Relaxed structures: R-3c InF3(10-11) on P43212 ZnP2(001)

4 cells of InF3(10-11) on 4 of ZnP2(001), with [1-210] along [100]; the film is strained by −0.9% and −2.3% in the plane and +2.2% along its normal. The learned potential PET-MAD placed the film on the substrate, for up to three pairs of terminations. DFT then relaxed up to 6 Å on each side of the interface, with the rest of the substrate held and the rest of the film rigid, and the same atoms of each slab alone.

The interface (120 F, 40 In, 64 P and 32 Zn atoms), relaxed in r2SCAN+rVV10:
256
Lattice="-10.0732 0 0 -5.0366 -10.0732 0 0 0 56" pbc="T T F"
P -11.48 -9.062 7.068
P -6.443 -9.062 7.068
P -11.48 -4.025 7.068
P -6.443 -4.025 7.068
Zn -8.041 -5.67 7.475
Zn -3.005 -5.67 7.475
Zn -8.041 -0.633 7.475
Zn -3.005 -0.633 7.475
P -12.478 -7.681 8.417
P -7.441 -7.681 8.417
P -7.441 -2.644 8.417
P -2.405 -2.644 8.417
P -15.076 -10.038 8.463
P -10.039 -10.038 8.463
P -10.039 -5.001 8.463
P -5.003 -5.001 8.463
P -14.139 -8.483 9.661
P -9.102 -8.483 9.661
P -9.102 -3.447 9.661
P -4.066 -3.447 9.661
Zn -10.771 -6.805 9.807
Zn -5.735 -6.805 9.807
Zn -10.771 -1.768 9.807
Zn -5.735 -1.768 9.807
Zn -13.366 -9.392 11.66
Zn -8.33 -9.392 11.66
Zn -8.33 -4.355 11.66
Zn -3.293 -4.355 11.66
P -11.679 -6.036 11.814
P -6.642 -6.036 11.814
P -6.642 -0.999 11.814
P -1.606 -0.999 11.814
P -12.55 -7.651 13.043
P -7.513 -7.651 13.043
P -10.115 -5.133 13.008
P -5.078 -5.133 13.008
P -7.513 -2.615 13.043
P -2.477 -2.615 13.043
P -10.115 -0.096 13.008
P -5.078 -0.096 13.008
P -10.986 -8.554 14.237
P -5.949 -8.554 14.237
P -10.986 -3.518 14.237
P -5.949 -3.518 14.237
Zn -9.298 -6.873 14.391
Zn -4.262 -6.873 14.391
Zn -9.298 -1.837 14.391
Zn -4.262 -1.837 14.391
Zn -11.91 -9.298 16.252
Zn -6.873 -9.298 16.252
Zn -11.91 -4.262 16.252
Zn -6.873 -4.262 16.252
P -8.554 -5.949 16.406
P -3.518 -5.949 16.406
P -8.554 -0.913 16.406
P -3.518 -0.913 16.406
P -12.688 -7.513 17.6
P -7.651 -7.513 17.6
P -10.169 -5.078 17.634
P -5.133 -5.078 17.634
P -7.651 -2.477 17.6
P -2.615 -2.477 17.6
P -5.133 -0.042 17.634
P -0.096 -0.042 17.634
P -11.082 -6.649 18.825
P -6.031 -6.647 18.85
P -6.036 -1.61 18.836
P -1.001 -1.609 18.832
Zn -9.384 -8.329 19.006
Zn -4.351 -8.335 18.972
Zn -9.375 -3.28 18.971
Zn -4.368 -3.304 18.987
Zn -11.947 -5.727 20.781
Zn -1.817 -0.687 20.813
Zn -6.727 -5.772 20.925
Zn -6.75 -0.708 20.875
P -13.496 -9.103 20.972
P -3.542 -4.053 21.038
P -8.362 -4.008 20.951
P -8.483 -9.041 21.057
P -10.038 -4.928 21.932
P -5.033 -9.989 22.102
P -10.008 -10.047 22.236
P -12.709 -7.446 22.245
P -2.662 -2.388 22.215
P -5.008 -4.997 22.34
P -7.521 -2.448 22.318
P -7.593 -7.471 22.371
P -9.253 -6.412 23.276
Zn -10.951 -3.28 23.332
P -9.263 -1.608 23.273
Zn -10.841 -8.224 23.359
Zn -5.673 -8.228 23.588
P -4.018 -6.523 23.629
Zn -5.592 -3.104 23.63
P -3.974 -1.382 23.611
F -11.398 -4.385 24.895
F -5.568 -9.257 25.297
F -10.778 -8.092 25.346
In -10.369 -6.063 25.584
F -5.472 -3.716 25.619
In -9.03 -0.642 25.557
F -6.845 -1.38 25.772
F -13.109 -8.907 25.943
F -10.913 -1.787 25.938
F -8.397 -6.885 26.065
F -12.064 -6.322 26.866
F -9.745 -4.572 26.935
F -5.72 -7.133 27.181
In -6.035 -2.607 27.204
In -13.595 -7.582 27.412
F -8.777 -1.742 27.371
In -7.655 -7.629 27.743
In -10.578 -2.806 27.66
F -7.306 -4.023 27.947
F -14.67 -9.276 27.998
F -2.249 -3.816 27.988
F -9.314 -8.889 28.066
F -6.206 -1.051 28.521
F -4.745 -3.392 28.717
F -1.303 -1.177 28.744
F -8.721 -6.246 28.841
F -12.194 -8.433 28.86
F -3.964 -6.197 28.852
F -7.043 -8.457 29.478
F -9.778 -3.393 29.491
In -10.612 -9.52 29.652
In -3.19 -4.499 29.691
In -5.449 -9.707 29.816
In -8.088 -4.522 29.793
F -8.783 -0.711 30.118
F -11.545 -5.626 30.216
F -6.367 -5.638 30.171
F -3.951 -0.63 30.207
F -9.863 -7.989 30.801
F -2.363 -2.951 30.767
F -7.238 -2.946 30.819
F -4.741 -8.042 30.863
F -8.932 -5.266 31.506
F -3.895 -5.266 31.506
F -6.414 -0.229 31.506
F -1.377 -0.229 31.506
In -10.604 -6.422 31.914
In -5.568 -6.422 31.914
In -8.086 -1.386 31.914
In -3.05 -1.386 31.914
F -12.28 -7.576 32.321
F -7.243 -7.576 32.321
F -9.762 -2.539 32.321
F -4.725 -2.539 32.321
F -13.946 -9.888 32.985
F -8.909 -9.888 32.985
F -11.427 -4.851 32.985
F -6.391 -4.851 32.985
F -9.761 -7.173 33.666
F -4.725 -7.173 33.666
F -7.243 -2.137 33.666
F -2.207 -2.137 33.666
In -13.123 -8.328 34.071
In -8.086 -8.328 34.071
In -10.604 -3.291 34.071
In -5.568 -3.291 34.071
F -11.447 -9.482 34.477
F -6.41 -9.482 34.477
F -8.929 -4.446 34.477
F -3.892 -4.446 34.477
F -12.298 -6.762 35.149
F -7.262 -6.762 35.149
F -9.78 -1.726 35.149
F -4.743 -1.726 35.149
F -13.969 -9.078 35.82
F -8.932 -9.078 35.82
F -11.45 -4.041 35.82
F -6.414 -4.041 35.82
In -8.086 -5.198 36.228
In -3.05 -5.198 36.228
In -5.568 -0.161 36.228
In -0.531 -0.161 36.228
F -9.762 -6.351 36.635
F -4.725 -6.351 36.635
F -7.243 -1.315 36.635
F -2.207 -1.315 36.635
F -11.427 -8.663 37.299
F -6.391 -8.663 37.299
F -8.909 -3.626 37.299
F -3.872 -3.626 37.299
F -12.28 -5.949 37.98
F -7.243 -5.949 37.98
F -9.762 -0.912 37.98
F -4.725 -0.912 37.98
In -10.604 -7.103 38.385
In -5.568 -7.103 38.385
In -8.086 -2.066 38.385
In -3.049 -2.066 38.385
F -13.965 -8.258 38.791
F -8.929 -8.258 38.791
F -11.447 -3.221 38.791
F -6.41 -3.221 38.791
F -9.78 -5.537 39.463
F -4.743 -5.537 39.463
F -7.262 -0.501 39.463
F -2.225 -0.501 39.463
F -11.45 -7.853 40.134
F -6.414 -7.853 40.134
F -8.932 -2.816 40.134
F -3.895 -2.816 40.134
In -13.123 -9.01 40.542
In -8.086 -9.01 40.542
In -10.604 -3.973 40.542
In -5.568 -3.973 40.542
F -12.28 -5.126 40.949
F -7.243 -5.126 40.949
F -9.762 -0.09 40.949
F -4.725 -0.09 40.949
F -8.925 -7.442 41.606
F -6.407 -2.405 41.606
F -3.819 -7.431 41.652
F -1.301 -2.394 41.652
F -12.268 -9.751 42.291
F -7.258 -9.763 42.284
F -9.749 -4.714 42.291
F -4.739 -4.727 42.284
In -8.097 -5.909 42.693
In -3.032 -5.811 42.708
In -5.578 -0.873 42.693
In -0.514 -0.775 42.708
F -6.577 -7.207 43.249
F -11.493 -6.978 43.225
F -4.058 -2.17 43.249
F -8.975 -1.941 43.225
F -9.786 -9.324 43.674
F -7.268 -4.287 43.674
F -4.801 -9.295 43.928
F -2.282 -4.258 43.928
F -9.14 -6.493 44.432
F -4.05 -6.42 44.388
F -6.622 -1.456 44.432
F -1.531 -1.383 44.388
In -10.591 -7.875 44.89
In -8.072 -2.839 44.89
In -5.533 -7.689 45.019
In -3.015 -2.653 45.019
F -12.294 -8.251 45.745
F -6.781 -6.067 45.653
F -9.776 -3.214 45.745
F -4.263 -1.03 45.653
F -6.683 -9.095 45.988
F -4.165 -4.059 45.988
F -9.404 -8.473 46.489
F -6.886 -3.436 46.489
F -4.825 -7.001 46.88
F -2.307 -1.965 46.88
In -5.644 -5.06 47.05
In -3.126 -0.024 47.05
F -8.021 -9.653 48.918
F -5.503 -4.617 48.918

The strained slab of R-3c InF3(10-11) alone (120 F and 40 In atoms), relaxed in r2SCAN+rVV10:
160
Lattice="-10.0732 0 0 -5.0366 -10.0732 0 0 0 40.32" pbc="T T F"
F -10.543 -5.697 7.469
F -7.824 -0.481 7.462
In -10.535 -5.372 9.357
In -7.999 -0.303 9.361
F -11.423 -3.461 9.54
F -13.919 -8.464 9.557
F -9.297 -6.976 9.95
F -6.813 -1.94 9.972
F -9.539 -1.321 10.312
F -12.019 -6.359 10.415
F -9.399 -4.324 10.728
F -11.931 -9.37 10.788
F -6.368 -7.176 10.777
F -3.865 -2.132 10.765
In -10.664 -2.714 11.348
In -13.19 -7.751 11.388
In -8.113 -7.584 11.53
In -5.601 -2.551 11.532
F -4.564 -9.053 12.038
F -9.567 -8.965 11.982
F -2.041 -3.993 12.042
F -7.04 -3.947 11.981
F -3.834 -6.151 12.491
F -1.302 -1.122 12.468
F -8.938 -6.136 12.735
F -6.414 -1.111 12.753
F -9.601 -3.188 13.12
F -7.234 -8.487 13.207
F -12.138 -8.227 13.166
F -4.708 -3.441 13.209
In -5.612 -9.644 13.695
In -10.63 -9.541 13.703
In -3.087 -4.598 13.698
In -8.113 -4.506 13.701
F -11.453 -5.678 14.139
F -6.463 -5.704 14.132
F -8.943 -0.65 14.14
F -3.938 -0.662 14.131
F -9.798 -8.018 14.811
F -4.83 -8.021 14.757
F -7.285 -2.984 14.812
F -2.301 -2.98 14.761
F -8.956 -5.289 15.458
F -3.92 -5.289 15.458
F -6.438 -0.252 15.458
F -1.401 -0.252 15.458
In -10.629 -6.446 15.866
In -5.592 -6.446 15.866
In -8.11 -1.409 15.866
In -3.074 -1.409 15.866
F -12.304 -7.599 16.273
F -7.268 -7.599 16.273
F -9.786 -2.562 16.273
F -4.749 -2.562 16.273
F -13.97 -9.911 16.936
F -8.933 -9.911 16.936
F -11.452 -4.874 16.936
F -6.415 -4.874 16.936
F -9.786 -7.197 17.618
F -4.749 -7.197 17.618
F -7.268 -2.16 17.618
F -2.231 -2.16 17.618
In -13.147 -8.351 18.023
In -8.11 -8.351 18.023
In -10.629 -3.314 18.023
In -5.592 -3.314 18.023
F -11.471 -9.506 18.429
F -6.435 -9.506 18.429
F -8.953 -4.469 18.429
F -3.916 -4.469 18.429
F -12.322 -6.785 19.101
F -7.286 -6.785 19.101
F -9.804 -1.749 19.101
F -4.768 -1.749 19.101
F -13.993 -9.101 19.772
F -8.956 -9.101 19.772
F -11.475 -4.064 19.772
F -6.438 -4.064 19.772
In -8.11 -5.221 20.18
In -3.074 -5.221 20.18
In -5.592 -0.184 20.18
In -0.555 -0.184 20.18
F -9.786 -6.374 20.587
F -4.749 -6.374 20.587
F -7.268 -1.338 20.587
F -2.231 -1.338 20.587
F -11.452 -8.686 21.25
F -6.415 -8.686 21.25
F -8.933 -3.65 21.25
F -3.897 -3.65 21.25
F -12.304 -5.972 21.932
F -7.268 -5.972 21.932
F -9.786 -0.935 21.932
F -4.749 -0.935 21.932
In -10.629 -7.126 22.337
In -5.592 -7.126 22.337
In -8.11 -2.09 22.337
In -3.074 -2.09 22.337
F -13.99 -8.281 22.743
F -8.953 -8.281 22.743
F -11.471 -3.244 22.743
F -6.435 -3.244 22.743
F -9.804 -5.561 23.415
F -4.768 -5.561 23.415
F -7.286 -0.524 23.415
F -2.249 -0.524 23.415
F -11.475 -7.876 24.086
F -6.438 -7.876 24.086
F -8.956 -2.84 24.086
F -3.92 -2.84 24.086
In -13.147 -9.033 24.494
In -8.11 -9.033 24.494
In -10.629 -3.996 24.494
In -5.592 -3.996 24.494
F -12.304 -5.15 24.901
F -7.268 -5.15 24.901
F -9.786 -0.113 24.901
F -4.749 -0.113 24.901
F -8.949 -7.465 25.557
F -3.844 -7.454 25.604
F -6.431 -2.428 25.557
F -1.325 -2.417 25.604
F -12.292 -9.774 26.243
F -7.282 -9.787 26.236
F -4.764 -4.75 26.236
F -9.774 -4.737 26.243
In -8.121 -5.933 26.645
In -5.603 -0.896 26.645
In -3.056 -5.835 26.66
In -0.538 -0.798 26.66
F -6.601 -7.23 27.201
F -11.517 -7.001 27.176
F -4.083 -2.194 27.201
F -8.999 -1.964 27.176
F -9.81 -9.347 27.626
F -7.292 -4.31 27.626
F -4.825 -9.318 27.879
F -2.307 -4.281 27.879
F -4.074 -6.443 28.339
F -1.556 -1.407 28.339
F -9.164 -6.516 28.384
F -6.646 -1.479 28.384
In -10.615 -7.898 28.841
In -8.097 -2.862 28.841
In -5.557 -7.712 28.97
In -3.039 -2.676 28.97
F -6.806 -6.09 29.605
F -4.287 -1.053 29.605
F -12.319 -8.274 29.696
F -9.8 -3.237 29.696
F -6.707 -9.119 29.94
F -4.189 -4.082 29.94
F -9.429 -8.496 30.44
F -6.91 -3.459 30.44
F -4.85 -7.025 30.832
F -2.331 -1.988 30.832
In -5.669 -5.083 31.002
In -3.15 -0.047 31.002
F -8.045 -9.676 32.87
F -5.527 -4.64 32.87
